Relaxed structures: amorphous SiO2/HfO2 with an oxide layer of 75% W and 25% Mg

Each slab has the added oxide between SiO2 below and HfO2 above. Learned potentials melted, quenched and relaxed it. DFT then relaxed only its middle, for up to 12 steps.

A slab (Hf24Mg2O116Si24W6), relaxed in r2SCAN:
172
Lattice="10.5 0 0 0 10.5 0 0 0 30" pbc="T T F"
O 2.996 5.014 5.084
O 5.246 6.572 5.425
O 5.366 3.873 5.485
Si 4.455 5.193 5.787
O 0.257 4.085 6.049
O 7.318 8.254 6.02
O 7.016 1.911 6.224
Si 1.819 4.564 6.152
O 10.146 8.079 6.374
Si 5.887 7.631 6.51
O 3.101 0.407 6.606
Si 5.922 2.995 6.745
O 2.465 3.141 6.673
O 1.563 6.036 6.815
O 4.772 8.794 6.763
Si 8.675 8.676 6.858
O 8.685 10.321 6.906
O 2.119 8.527 7.192
Si 8.118 1.306 7.258
Si 0.922 7.451 7.254
Si 3.418 9.474 7.339
Si 3.167 1.871 7.353
O 9.255 2.443 7.369
O 4.248 5.209 7.445
O 4.739 2.2 7.502
Si 10.026 3.853 7.502
O 6.521 4.073 7.836
O 9.201 5.213 7.903
O 6.17 6.789 7.883
O 8.483 7.932 8.283
Si 5.619 5.339 8.355
O 7.323 1.287 8.673
O 0.644 3.569 8.656
O 0.328 7.123 8.748
O 2.486 1.594 8.809
Si 9.276 6.598 8.802
O 3.622 9.763 8.941
Si 1.631 2.728 9.634
O 5.452 5.284 9.931
Si 6.581 1.274 10.086
O 5.647 0 10.32
O 8.911 6.178 10.339
O 5.855 2.696 10.352
O 2.567 3.829 10.425
Si 4.143 9.861 10.466
O 0.979 1.806 10.824
Si 5.838 4.151 11.037
O 3.321 0.565 11.215
O 7.782 1.216 11.153
O 3.993 8.51 11.268
O 7.252 4.598 11.691
Si 8.287 5.847 11.81
Si 2.096 1.286 11.912
Si 3.034 3.97 11.999
O 4.633 4.184 12.096
O 1.047 8.144 12.204
O 9.56 10.23 12.185
O 7.508 7.202 12.264
Mg 2.939 7.343 12.286
Si 8.141 0.511 12.514
O 2.576 2.595 12.719
O 2.345 5.3 12.674
O 1.468 0.212 12.959
O 9.355 5.461 12.999
O 7.147 9.807 12.958
W 0.279 9.342 13.222
Si 7.514 8.301 13.436
O 8.329 1.636 13.625
O 4.023 6.744 13.906
O 9.097 8.42 13.965
O 6.176 2.905 14.51
O 1.54 7.142 14.46
Si 9.549 5.14 14.606
O 6.434 7.861 14.564
O 3.628 4.048 14.737
W 2.345 5.593 14.695
Si 7.719 2.519 14.837
O 0.645 4.759 14.931
O 0.378 1.717 14.981
O 0.544 9.497 15.043
O 8.598 3.888 15.05
Si 5.112 3.809 15.394
O 5.861 5.285 15.43
W 4.949 7.137 15.481
O 9.014 6.352 15.569
O 4.129 8.618 16.019
O 5.375 0.428 16.137
O 7.838 1.626 16.169
O 3.319 6.109 16.184
Hf 9.667 8.333 16.157
O 2.648 0.476 16.316
W 0.935 0.935 16.393
O 7.942 9.39 16.411
Mg 7.408 5.627 16.838
O 5.065 3.188 16.874
W 6.823 0.216 17.071
O 5.876 7.005 17.159
O 10.348 10.183 17.24
O 0.403 7.473 17.373
O 0.785 2.226 17.693
Hf 3.915 9.925 17.704
O 5.907 9.563 18.184
O 8.567 6.022 18.378
O 6.771 1.44 18.536
O 6.498 4.767 18.529
O 4.07 1.294 18.744
O 3.869 8.024 18.73
Hf 5.339 3.011 18.855
O 4.052 4.737 18.948
O 9.001 8.557 18.946
O 2.218 9.959 18.942
O 9.264 1.29 19.003
Hf 5.144 6.434 18.959
Hf 10.336 6.71 19.118
O 10.01 4.361 19.184
Hf 0.038 9.935 19.324
W 0.014 2.648 19.489
O 1.643 6.085 19.831
O 1.713 3.189 20.021
Hf 7.896 5.022 20.054
O 0.756 8.325 20.236
O 0.874 1.038 20.32
O 6.641 6.741 20.269
Hf 2.915 1.19 20.405
O 6.881 3.136 20.382
Hf 2.735 8.235 20.397
Hf 7.761 1.264 20.483
Hf 2.87 4.766 20.53
Hf 7.792 8.472 20.553
O 6.714 10.091 20.65
O 4.087 2.906 20.884
O 3.991 6.548 20.922
O 9.176 6.516 20.914
O 9.411 2.801 20.992
O 3.733 9.949 21.017
O 9.242 10.066 20.992
O 2.794 1.264 22.619
O 8.045 1.264 22.609
O 2.795 4.743 22.618
O 8.046 4.741 22.61
O 2.808 8.252 22.614
O 8.059 8.253 22.605
O 0.075 1.255 22.815
O 5.323 1.254 22.814
O 0.075 4.748 22.816
O 5.324 4.748 22.814
O 0.086 8.251 22.805
O 5.334 8.252 22.802
Hf 4.207 3.002 23.105
Hf 9.459 3 23.099
Hf 4.219 6.501 23.096
Hf 9.472 6.499 23.092
Hf 4.219 10.002 23.098
Hf 9.471 10.001 23.09
Hf 1.549 1.252 24.206
Hf 6.802 1.253 24.197
Hf 1.55 4.747 24.205
Hf 6.802 4.748 24.198
Hf 1.557 8.25 24.199
Hf 6.809 8.251 24.19
O 0.401 3 24.628
O 2.845 3.003 24.587
O 5.654 3.002 24.627
O 8.096 3.002 24.578
O 0.412 6.504 24.623
O 2.853 6.5 24.569
O 5.663 6.505 24.619
O 8.103 6.5 24.56
O 0.411 9.998 24.621
O 2.853 10.003 24.57
O 5.665 9.999 24.62
O 8.104 10.004 24.559

A slab (Hf24Mg2O116Si24W6), relaxed in r2SCAN:
172
Lattice="10.5 0 0 0 10.5 0 0 0 30" pbc="T T F"
O 10.183 8.895 5.15
O 0.717 1.18 5.373
O 9.416 6.224 5.421
O 10.373 3.712 5.499
O 7.665 4.291 5.77
Si 0.645 10.102 5.845
O 4.187 0.811 5.868
O 5.076 3.48 5.913
Si 9.2 7.764 5.916
O 2.51 2.918 6.05
O 7.568 8.087 5.969
O 2.205 9.547 6.001
Si 9.216 4.729 6.074
Si 0.905 2.618 6.175
O 4.89 8.663 6.323
Si 3.995 2.358 6.442
Si 6.223 4.49 6.518
O 5.842 6.102 6.48
Si 3.746 9.859 6.541
Si 6.169 7.696 6.778
O 10.27 10.38 7.178
O 9.73 7.758 7.45
O 9.373 4.705 7.705
O 0.59 2.769 7.795
O 6.368 3.982 8.046
O 4.166 2.169 8.062
Si 9.988 9.17 8.192
O 3.679 10.112 8.161
O 6.127 0.39 8.343
O 6.428 7.874 8.402
Si 10.389 3.931 8.717
Si 4.596 0.791 8.824
O 0.977 9.071 8.812
O 8.571 9.499 8.869
O 1.185 4.641 9.421
Si 6.245 4.631 9.532
Si 7.24 10.201 9.49
O 4.643 4.927 9.684
O 9.477 3.436 9.93
O 6.949 6.063 9.968
Si 6.217 7.55 9.955
O 4.47 0.869 10.407
O 6.663 9.015 10.508
Si 0.601 9.124 10.468
O 7.762 0.802 10.577
O 2.871 2.879 10.745
O 4.752 7.322 10.659
O 6.641 3.623 10.77
Si 1.935 4.21 10.803
O 10.238 7.76 10.779
O 10.238 10.497 10.837
Si 4.267 5.816 11.002
O 2.706 5.562 11.286
O 1.943 9.244 11.346
Si 3.756 1.777 11.534
Si 9.759 3.737 11.509
Si 9.012 0.786 11.635
O 9.335 5.281 11.808
O 0.835 3.763 11.887
O 9.211 2.345 12.138
Si 9.645 6.882 12.07
Si 5.884 3.776 12.209
O 5.13 5.208 12.242
O 4.844 2.557 12.42
O 3.08 0.761 12.585
O 8.35 7.498 12.688
Si 2.122 9.988 12.774
O 8.735 0.029 13.052
O 0.474 7.102 13.071
O 0.756 0.074 13.383
O 6.764 3.619 13.563
Mg 7.771 8.953 13.669
O 2.614 8.798 13.787
O 5.915 9.236 14.181
O 3.142 6.204 14.416
W 1.774 7.221 14.384
O 0.704 5.241 14.729
W 10.014 0.209 14.809
O 6.352 1.133 15.082
O 9.583 1.824 15.163
W 6.265 2.883 15.222
O 8.79 9.507 15.444
O 6.012 5.47 15.578
O 1.763 2.708 15.829
W 5.435 9.75 15.797
O 3.953 0.184 15.946
O 4.681 3.037 15.963
O 1.292 7.746 16.019
O 0.804 10.333 16.027
W 1.012 4.259 16.142
O 7.591 3.361 16.28
O 5.003 8.014 16.438
O 7.672 7.402 16.545
Mg 3.123 1.723 16.935
W 6.14 6.542 16.905
O 10.024 4.09 17.073
O 2.276 5.217 17.072
O 6.636 10.055 17.102
Hf 1.022 9.122 17.72
Hf 8.189 8.972 17.875
O 4.763 5.618 18.052
O 9.63 10.426 18.107
Hf 8.296 3.632 18.205
Si 3.375 4.819 18.203
O 7.172 5.344 18.175
O 9.913 7.831 18.197
O 2.348 0.335 18.276
O 6.833 2.324 18.48
O 3.25 3.196 18.455
O 2.451 7.984 18.544
O 6.459 7.769 18.824
O 9.718 2.477 19.311
O 9.687 5.385 19.569
O 2.874 5.334 19.653
O 6.1 0.055 19.914
Hf 9.746 0.436 20.026
O 8.443 9.114 20.02
O 0.77 9.396 19.973
Hf 6.35 5.477 20.065
Hf 2.61 0.035 20.164
Hf 9.735 7.314 20.171
Hf 6.295 2.031 20.293
Hf 2.861 7.295 20.296
O 7.661 3.905 20.352
O 5.054 3.932 20.506
Hf 6.086 8.754 20.508
O 3.986 9.085 20.517
Hf 3.079 3.397 20.595
O 4.065 1.497 20.763
Hf 9.881 3.828 20.765
O 1.08 1.209 20.945
O 4.817 6.69 20.907
O 8.117 1.265 21.017
O 1.25 3.98 21.039
O 7.848 6.65 20.964
O 1.021 6.831 20.995
O 2.781 2.658 22.581
O 6.28 2.656 22.581
O 9.787 2.66 22.582
O 2.779 7.908 22.579
O 6.284 7.904 22.577
O 9.791 7.91 22.58
O 2.782 0.131 22.78
O 6.281 0.128 22.775
O 9.783 0.131 22.779
O 2.777 5.38 22.777
O 6.28 5.378 22.774
O 9.781 5.381 22.774
Hf 1.032 1.246 23.067
Hf 4.53 1.244 23.066
Hf 8.03 1.242 23.066
Hf 1.03 6.497 23.063
Hf 4.528 6.492 23.059
Hf 8.029 6.493 23.062
Hf 2.777 3.908 24.166
Hf 6.278 3.906 24.166
Hf 9.78 3.91 24.166
Hf 2.781 9.156 24.166
Hf 6.281 9.154 24.164
Hf 9.784 9.159 24.168
O 1.031 2.616 24.539
O 4.529 2.611 24.539
O 8.027 2.611 24.537
O 1.031 7.864 24.54
O 4.532 7.859 24.533
O 8.032 7.861 24.533
O 1.027 5.058 24.593
O 4.529 5.052 24.587
O 8.029 5.054 24.588
O 1.033 10.306 24.596
O 4.533 10.301 24.591
O 8.029 10.303 24.592

A slab (Hf24Mg2O116Si24W6), relaxed in r2SCAN:
172
Lattice="10.5 0 0 0 10.5 0 0 0 30" pbc="T T F"
O 1.71 0.561 5.171
O 2.025 3.406 5.298
O 8.828 3.955 5.609
O 2.77 6.049 5.56
O 9.518 6.581 5.55
O 10.242 9.147 5.644
O 4.935 7.755 5.673
O 2.35 8.626 5.678
Si 1.447 2 5.891
O 10.325 1.927 6.014
Si 1.227 9.735 6.014
O 7.623 1.511 6.119
Si 3.375 7.465 6.129
O 7.717 8.217 6.225
Si 2.111 4.739 6.274
Si 9.323 7.994 6.333
Si 8.882 2.516 6.386
Si 9.522 5.212 6.393
Si 6.15 8.318 6.645
O 5.924 9.937 6.737
O 0.576 4.932 6.773
Si 6.875 0.625 7.285
O 2.175 1.933 7.349
O 3.033 4.495 7.57
O 1.116 10.161 7.603
O 8.635 5.38 7.76
O 3.365 7.484 7.754
O 9.944 7.774 7.839
O 8.842 2.826 7.984
O 5.944 7.46 8.025
O 8.086 10.448 8.13
O 5.98 1.523 8.277
Si 1.67 0.915 8.501
Si 8.258 4.146 8.736
Si 4.543 7.228 8.844
O 6.67 3.954 8.959
Si 3.381 4.413 9.142
Si 5.802 2.649 9.412
O 4.277 3.108 9.431
Si 9.877 8.272 9.373
O 2.733 0.259 9.546
O 0.781 1.929 9.484
O 4.23 5.762 9.487
O 10.246 9.877 9.51
Si 8.654 10.195 9.603
O 8.333 8.582 9.894
O 4.759 8.28 10.047
O 2.107 4.151 10.124
O 8.927 4.39 10.158
O 0.318 7.499 10.431
O 8.421 0.903 10.595
Si 1.313 2.853 10.737
O 6.154 2.065 10.89
Si 2.551 0.253 11.174
O 2.745 7.592 11.406
Si 4.159 8.405 11.535
O 2.239 1.794 11.615
Si 1.26 8.152 11.581
O 1.315 9.767 11.638
Si 7.465 1.567 11.719
O 0.193 3.495 11.744
Si 9.176 4.107 11.725
O 3.857 10 11.807
O 8.183 2.927 12.266
O 8.914 5.595 12.402
O 4.988 7.667 12.692
O 7.208 0.375 12.782
O 8.235 8.264 12.894
O 0.786 7.567 13.032
Si 8.431 6.752 13.447
Si 8.015 9.748 13.697
O 9.39 10.351 14.188
O 7.114 6.23 14.331
Hf 5.032 6.55 14.345
O 8.781 4.237 14.7
O 9.492 6.783 14.726
W 0.971 6.88 14.736
O 2.894 6.921 14.802
O 4.695 4.729 14.857
O 7.018 9.3 14.905
O 0.954 5.146 15.142
Mg 9.8 1.097 15.595
W 8.268 5.256 15.98
O 0.069 2.872 16.141
O 5.039 7.498 16.091
O 1.011 7.952 16.111
O 2.749 3.474 16.442
O 5.225 1.852 16.522
Hf 4.837 3.74 16.613
O 6.861 4.37 16.628
O 0.925 0.623 16.697
Hf 6.652 8.668 16.694
W 1.134 4.053 16.884
O 8.412 0.398 16.96
O 7.838 6.947 17.021
Hf 3.097 7.333 16.958
O 9.593 5.066 17.273
O 5.174 9.778 17.378
O 1.872 5.875 17.493
O 2.524 9.226 17.654
O 4.549 5.636 17.789
W 1.544 0.066 18.224
Hf 4.983 0.992 18.267
O 7.466 9.213 18.548
O 1.145 3.58 18.64
W 8.519 0.481 18.734
O 2.898 1.238 18.741
O 4.669 3.127 18.7
O 10.267 9.973 18.687
O 9.597 1.915 18.867
O 10.28 7.416 18.949
O 3.447 7.478 19.034
O 6.876 1.417 19.072
Hf 8.657 6.185 19.061
O 6.466 6.907 19.249
O 7.885 4.362 19.478
Mg 1.35 6.121 19.488
W 4.768 6.045 19.559
O 3.07 5.13 20.059
O 10.205 5.194 20.128
O 4.996 9.839 20.121
O 1.623 9.94 20.182
Hf 3.25 3.127 20.289
Hf 6.7 3.103 20.42
Hf 10.153 3.277 20.366
Hf 6.743 8.699 20.395
Hf 10.283 8.702 20.422
O 8.501 10.034 20.505
O 5.464 4.782 20.601
Hf 3.277 8.84 20.564
O 8.476 7.428 20.846
O 1.442 2.406 20.931
O 4.88 2.132 20.99
O 4.873 7.411 21.015
O 1.513 7.519 20.978
O 8.448 2.325 21.064
O 3.215 3.386 22.605
O 6.716 3.394 22.61
O 10.209 3.39 22.599
O 3.224 8.635 22.6
O 6.731 8.642 22.604
O 10.214 8.636 22.595
O 3.223 0.859 22.792
O 6.721 0.863 22.799
O 10.217 0.863 22.789
O 3.221 6.108 22.8
O 6.72 6.114 22.807
O 10.219 6.108 22.796
Hf 1.468 1.975 23.078
Hf 4.971 1.978 23.09
Hf 8.469 1.982 23.084
Hf 1.47 7.221 23.082
Hf 4.971 7.226 23.089
Hf 8.473 7.229 23.086
Hf 3.216 4.637 24.192
Hf 6.718 4.644 24.196
Hf 10.216 4.638 24.188
Hf 3.222 9.889 24.183
Hf 6.726 9.891 24.188
Hf 10.221 9.89 24.178
O 1.47 8.593 24.548
O 1.471 0.535 24.603
O 4.971 0.535 24.612
O 8.473 0.541 24.61
O 1.461 3.341 24.553
O 4.963 3.344 24.566
O 8.469 3.348 24.562
O 1.468 5.784 24.616
O 4.965 5.787 24.62
O 8.47 5.792 24.617
O 4.976 8.594 24.559
O 8.48 8.598 24.561

A slab (Hf24Mg2O116Si24W6), relaxed in r2SCAN:
172
Lattice="10.5 0 0 0 10.5 0 0 0 30" pbc="T T F"
O 8.546 9.016 5.072
O 9.991 1.163 5.269
O 8.214 6.169 5.302
O 1.482 3.083 5.697
O 9.409 3.753 5.715
Si 7.879 7.685 5.836
Si 9.007 10.452 5.824
O 6.736 4.058 5.898
O 7.59 0.715 6.04
O 2.165 5.665 5.981
O 6.249 7.796 5.991
Si 10.462 2.546 6.058
Si 8.198 4.75 6.145
O 4.088 3.887 6.318
O 3.49 7.952 6.284
Si 2.477 4.132 6.465
O 5.176 10.099 6.507
Si 4.969 8.501 6.729
Si 5.566 3.624 6.946
Si 2.273 7.023 6.879
O 0.841 7.789 6.928
Si 6.334 0.602 7.059
O 9.816 9.944 7.149
O 5.664 2.043 7.259
O 8.616 7.689 7.273
O 10.492 2.224 7.641
Si 10.016 8.405 7.65
O 8.33 4.993 7.761
O 2.137 4.033 8.05
O 5.89 4.426 8.345
O 4.992 8.235 8.318
O 6.987 0.029 8.424
O 2.608 6.528 8.404
Si 1.232 2.766 8.686
O 2.153 1.422 8.964
Si 7.31 4.896 9.026
Si 3.574 7.756 9.173
O 10.252 8.315 9.21
O 2.692 9.158 9.235
O 4.587 0.337 9.527
O 7.148 6.383 9.628
Si 2.983 0.207 9.717
Si 6.139 10.448 9.793
O 0.683 3.443 10.093
O 7.714 3.718 10.099
O 10.041 5.84 10.331
O 6.416 8.994 10.421
Si 10.062 7.484 10.556
O 6.686 1.164 10.662
O 3.987 7.227 10.652
Si 7.138 7.573 10.736
Si 7.451 2.477 11.137
Si 0.339 4.662 11.131
O 8.638 7.919 11.164
O 2.642 0.367 11.28
O 0.828 7.9 11.475
O 8.881 1.87 11.649
O 1.518 5.432 11.949
O 6.288 6.956 11.959
Si 4.723 7.321 12.121
O 6.459 3.046 12.299
O 9.929 4.002 12.415
O 1.03 1.943 12.539
Si 2.526 1.318 12.577
O 3.729 2.448 12.568
Si 9.987 2.358 12.722
Si 0.948 6.824 12.697
O 4.549 8.783 12.758
Si 5.249 2.428 13.215
O 4.215 6.242 13.253
O 10.007 6.614 13.261
O 5.511 0.907 13.671
O 1.986 7.386 13.825
O 2.721 0.384 13.894
Mg 8.967 5.241 13.944
O 9.499 1.96 14.204
Hf 4.338 9.922 14.329
O 5.309 3.492 14.471
O 7.088 5.719 14.543
W 3.217 6.416 14.85
O 2.233 4.898 14.859
O 7.869 3.497 15.401
O 3.962 8.157 15.506
W 6.273 4.608 15.631
O 9.71 5.61 15.738
O 4.731 5.609 15.88
W 9.193 2.293 16.1
O 0.289 3.158 16.108
O 4.863 0.264 16.226
O 7.966 0.752 16.286
O 8.504 8.574 16.488
Hf 0.956 5.03 16.586
O 2.335 6.575 16.598
O 10.248 0.845 16.948
O 5.675 3.065 17.007
Hf 8.75 6.683 17.123
O 7.07 5.486 17.294
W 4.792 1.573 17.419
W 8.935 10.088 17.442
Mg 3.722 7.626 17.463
O 3.065 1.932 17.562
O 8.665 3.003 17.726
O 10.479 6.225 18.004
O 10.414 9.185 18.285
O 1.5 4.196 18.433
O 5.425 0.853 18.914
O 4.928 7.155 18.892
O 7.972 10.401 18.886
O 8.042 7.295 19
O 2.427 7.838 19.044
O 1.911 0.207 19.232
Hf 1.905 2.351 19.312
Hf 6.48 6.022 19.491
O 10.307 2.037 19.564
Hf 8.609 3.275 19.716
W 1.234 9.125 19.718
O 6.646 4.021 19.808
Hf 0.906 5.649 19.805
O 3.588 3.23 19.898
O 9.821 4.68 20.316
O 0.168 7.45 20.327
Hf 6.19 0.176 20.734
Hf 3.854 7.489 20.744
O 4.948 9.205 20.834
O 10.279 9.788 20.823
Hf 8.776 7.772 20.859
O 5.071 5.831 21.018
Hf 4.935 3.746 21.14
O 8.283 1.959 21.18
O 2.347 5.934 21.186
O 7.632 6.185 21.235
O 1.577 2.121 21.335
O 2.252 8.981 21.283
Hf 10.232 1.154 21.37
O 5.63 1.96 21.411
O 7.622 9.328 21.362
O 3.702 0.479 22.957
O 8.954 0.482 22.966
O 3.701 3.983 22.959
O 8.951 3.985 22.966
O 3.703 7.482 22.957
O 8.954 7.481 22.964
O 1.175 0.487 23.157
O 6.427 0.489 23.156
O 1.173 3.986 23.154
O 6.426 3.988 23.157
O 1.176 7.486 23.156
O 6.427 7.488 23.159
Hf 2.289 2.237 23.441
Hf 7.541 2.237 23.448
Hf 2.29 5.736 23.442
Hf 2.291 9.236 23.442
Hf 7.542 9.237 23.45
Hf 7.542 5.737 23.451
Hf 4.954 0.485 24.542
Hf 10.207 0.486 24.549
Hf 4.954 3.986 24.543
Hf 10.207 3.986 24.548
Hf 4.954 7.486 24.544
Hf 10.206 7.485 24.548
O 3.659 2.235 24.912
O 8.911 2.238 24.921
O 3.661 5.738 24.913
O 8.912 5.738 24.924
O 3.661 9.234 24.915
O 8.913 9.233 24.923
O 0.852 2.237 24.97
O 6.1 2.237 24.97
O 0.854 5.735 24.968
O 6.101 5.736 24.971
O 0.853 9.237 24.969
O 6.101 9.239 24.97

A slab (Hf24Mg2O116Si24W6), relaxed in r2SCAN:
172
Lattice="10.5 0 0 0 10.5 0 0 0 30" pbc="T T F"
O 1.194 2.421 5.119
O 9.444 0.815 5.478
O 3.773 2.955 5.544
O 1.853 4.984 5.501
O 1.628 7.661 5.596
Si 2.246 3.444 5.836
O 3.962 6.274 5.823
O 5.391 8.342 5.753
O 7.312 9.922 5.777
O 5.031 0.62 5.893
Si 0.433 1.247 5.94
O 1.341 10.381 5.897
O 9.752 8.802 6.067
Si 2.404 6.354 6.191
O 6.418 5.698 6.324
Si 0.856 8.887 6.335
Si 8.786 10.09 6.33
Si 5.823 9.786 6.366
Si 4.861 2.137 6.451
O 6.269 3.005 6.463
Si 5.295 6.881 6.466
Si 6.443 4.4 7.316
O 0.125 1.775 7.444
O 2.088 3.343 7.435
O 2.34 6.485 7.82
O 1.108 8.76 7.932
O 8.699 10.322 7.945
O 4.353 1.982 8.002
O 5.719 9.681 7.995
O 5.27 7.155 8.068
O 5.158 4.375 8.311
O 7.704 4.504 8.347
Si 0.986 2.712 8.424
Si 1.553 7.498 8.834
Si 5.941 8.342 8.924
Si 4.519 3.128 9.095
O 0.121 3.906 9.071
O 7.519 8.313 9.258
Si 8.364 9.727 9.407
O 1.494 1.65 9.515
O 0.431 6.577 9.536
O 3.196 3.749 9.766
Si 7.768 4.403 10.047
O 2.542 8.056 10.005
O 7.426 0.296 10.207
O 5.451 2.402 10.161
Si 0.149 5.108 10.158
O 9.693 9.348 10.244
O 5.104 8.576 10.278
O 7.925 2.843 10.434
O 3.293 0.056 10.554
O 9.086 5.171 10.624
Si 6.781 1.724 10.789
Si 3.624 8.993 10.769
Si 2.032 1.027 10.893
O 6.462 4.996 10.956
Si 2.693 3.814 11.3
O 1.322 4.726 11.268
O 0.931 0.17 11.664
O 2.443 2.305 11.801
Si 10.291 9.517 11.759
O 3.979 4.361 12.121
Si 5.446 5.042 12.238
O 6.423 1.412 12.277
O 0.591 8.153 12.278
O 3.682 8.773 12.392
O 4.998 6.552 12.658
O 9.183 9.843 12.811
Mg 7.422 10.436 12.791
Si 3.967 7.55 13.398
O 6.872 8.586 13.512
O 6.189 4.425 13.597
Si 1.079 7.982 13.802
O 2.468 7.095 13.885
O 8.043 1.205 14.343
O 1.545 1.852 14.258
O 1.292 9.424 14.511
O 10.444 7.227 14.725
O 4.734 7.874 14.854
W 6.704 8.231 15.204
W 1.602 0.594 15.366
W 5.764 4.071 15.391
O 3.41 0.115 15.494
O 7.779 6.742 15.494
O 5.22 2.474 15.612
O 6.346 10.088 15.649
O 4.386 5.113 15.73
W 8.366 0.399 15.818
O 10.152 0.484 15.931
O 8.419 8.95 15.96
W 9.595 7.009 16.376
O 6.937 4.474 16.722
O 10.116 5.421 16.684
Mg 4.19 6.782 16.727
Hf 4.604 9.882 16.85
O 1.698 1.428 16.978
O 7.624 1.463 17.023
O 5.778 8.06 17.026
O 0.438 8.104 17.184
O 3.027 8.403 17.258
O 8.743 7.107 18.158
O 3.625 0.208 18.389
O 3.6 6.028 18.466
W 1.766 8.314 18.612
O 5.975 10.083 18.639
O 3.251 3.128 18.745
O 8.513 10.035 18.709
O 5.953 2.93 18.815
O 8.475 3.006 18.769
O 0.762 3.191 18.845
Hf 7.138 4.567 18.814
O 1.028 9.973 18.835
O 6.288 6.464 18.936
Hf 2.017 1.498 18.956
O 1.064 6.599 18.967
Hf 7.191 8.347 18.955
Hf 7.331 1.306 19.068
Hf 2.109 4.759 19.204
O 3.252 8.351 19.862
Hf 9.828 3.116 20.23
O 8.662 5.006 20.161
Hf 4.674 6.463 20.17
Hf 9.817 6.641 20.231
Hf 4.535 10.146 20.198
Hf 4.566 3.006 20.284
Hf 9.829 10.063 20.254
O 8.563 8.234 20.496
O 0.651 1.289 20.603
O 3.357 1.299 20.592
O 8.678 1.288 20.572
O 5.909 4.722 20.645
O 0.631 8.345 20.62
O 5.79 8.35 20.608
O 5.915 1.222 20.684
O 3.388 4.814 20.7
O 0.639 4.857 20.736
O 10 3.057 22.349
O 4.748 6.558 22.349
O 9.998 6.559 22.348
O 4.748 10.056 22.348
O 9.999 10.059 22.348
O 4.75 3.055 22.351
O 2.028 3.05 22.545
O 7.277 3.051 22.546
O 2.027 6.548 22.545
O 7.277 6.549 22.547
O 2.027 10.05 22.545
O 7.277 10.05 22.544
Hf 0.914 1.3 22.834
Hf 6.164 1.299 22.833
Hf 0.914 4.799 22.833
Hf 6.165 4.801 22.834
Hf 0.915 8.3 22.831
Hf 6.164 8.3 22.833
Hf 3.5 3.049 23.935
Hf 8.751 3.05 23.935
Hf 3.499 6.549 23.934
Hf 8.751 6.55 23.933
Hf 3.5 10.048 23.933
Hf 8.75 10.049 23.934
O 4.796 1.301 24.305
O 10.046 1.304 24.307
O 4.795 4.804 24.306
O 10.046 4.805 24.303
O 4.795 8.304 24.306
O 10.046 8.305 24.304
O 2.355 1.299 24.359
O 7.605 1.3 24.358
O 2.354 4.798 24.36
O 7.605 4.799 24.362
O 2.355 8.298 24.357
O 7.606 8.3 24.359
